Relaxed structures: Cmce BaB2Se6(001) on I-42d CuInS2(110)

1 cell of BaB2Se6(001) on 1 of CuInS2(110), with [110] along [1-11]; the film is strained by +1.0% and −1.6% in the plane and +0.4% along its normal. The learned potential PET-MAD placed the film on the substrate, for up to three pairs of terminations. DFT then relaxed up to 6 Å on each side of the interface, with the rest of the substrate held and the rest of the film rigid, and the same atoms of each slab alone.

The interface (8 B, 4 Ba, 12 Cu, 12 In, 24 S and 24 Se atoms), relaxed in r2SCAN+rVV10:
84
Lattice="6.7768 0 0 -2.3177 6.3681 0 0 0 56" pbc="T T F"
S 1.046 3.769 6.776
S 5.702 0.843 6.9
In 1.35 5.997 7.508
Cu -0.854 2.984 7.576
Cu 2.058 3.312 8.758
S 4.342 3.916 8.845
In 0.067 0.03 8.925
S 2.329 0.976 9.065
S 1.138 4.064 10.751
In 5.593 3.179 10.86
Cu 1.089 6.367 10.86
S 5.591 0.704 10.985
S 2.187 0.704 12.697
Cu 0 0 12.81
In 2.23 3.184 12.81
S 4.546 4.072 12.922
S 5.705 0.888 14.64
In 3.388 0 14.753
Cu -1.159 3.184 14.753
S 1.028 3.888 14.866
S 4.416 3.888 16.584
In 0 0 16.697
Cu 2.23 3.184 16.697
S 2.316 0.888 16.809
S 1.157 4.072 18.527
Cu 3.388 0 18.64
In -1.159 3.184 18.64
S 5.575 0.704 18.753
S 2.187 0.704 20.471
Cu 0 0 20.584
In 2.23 3.184 20.584
S 4.546 4.072 20.697
S 5.705 0.888 22.414
In 3.388 0 22.527
Cu -1.159 3.184 22.527
S 1.028 3.888 22.64
S 4.412 3.895 24.343
In 6.766 0.005 24.466
Cu 2.223 3.19 24.483
S 2.308 0.884 24.586
S 1.171 4.066 26.333
In -1.154 3.219 26.404
S 5.492 0.738 26.482
Cu 0.973 6.356 26.464
Cu -2.037 6.236 27.773
In 2.368 2.97 28.206
S 2.26 0.583 28.385
S 4.544 4.106 28.437
Se 2.217 3.263 31.049
Se 0.329 6.226 31.216
Se 5.866 2.477 31.318
B 2.753 1.639 32.233
B 0.648 3.201 32.406
Ba 4.007 5.625 32.561
Se 4.483 2.085 33.209
Se 0.469 4.998 33.324
Se 1.35 1.82 33.782
Se 3.565 4.949 36.032
Se 5.214 1.734 36.502
Se -0.055 5.444 36.511
Ba 1.762 2.415 37.474
B -1.741 4.872 37.49
B 2.959 6.32 37.472
Se 5.09 3.088 38.455
Se 1.275 5.749 38.453
Se 4.429 6.245 38.931
Se 2.203 3.062 41.2
Se 5.821 2.58 41.677
Se 0.542 6.273 41.673
B 2.807 1.69 42.641
B 0.731 3.142 42.658
Ba 3.988 5.602 42.651
Se 4.495 2.256 43.62
Se 0.672 4.925 43.632
Se 1.332 1.769 44.096
Se 3.685 5.124 46.319
Se 5.131 1.818 46.906
Se 0.081 5.365 46.907
Ba 1.808 2.459 47.509
B 5.356 0.028 47.837
B -1.674 4.954 47.84
Se 4.954 3.196 48.841
Se 1.439 5.655 48.84
Se 0.101 0.009 49.219

The strained slab of Cmce BaB2Se6(001) alone (8 B, 4 Ba and 24 Se atoms), relaxed in r2SCAN+rVV10:
36
Lattice="6.7768 0 0 -2.3177 6.3681 0 0 0 32" pbc="T T F"
Se 2.306 3.215 6.871
Se 2.721 0.025 7.232
Se -0.833 2.513 7.231
B 2.838 1.784 8.247
B 0.78 3.226 8.247
Ba 4.016 5.659 8.541
Se 4.598 2.208 9.172
Se 0.574 5.024 9.173
Se 1.401 1.923 9.757
Se 3.545 4.979 11.966
Se 5.194 1.764 12.436
Se -0.075 5.474 12.445
Ba 1.743 2.444 13.408
B -1.761 4.902 13.424
B 2.939 6.35 13.406
Se 5.071 3.118 14.389
Se 1.255 5.779 14.387
Se 4.409 6.275 14.865
Se 2.183 3.092 17.134
Se 5.801 2.61 17.611
Se 0.523 6.303 17.607
B 2.787 1.72 18.575
B 0.711 3.172 18.592
Ba 3.968 5.632 18.585
Se 4.475 2.285 19.554
Se 0.652 4.954 19.566
Se 1.312 1.799 20.029
Se 3.665 5.153 22.253
Se 5.111 1.848 22.84
Se 0.061 5.395 22.841
Ba 1.788 2.489 23.443
B 5.336 0.058 23.771
B -1.694 4.984 23.774
Se 4.934 3.226 24.775
Se 1.419 5.685 24.774
Se 0.081 0.039 25.153
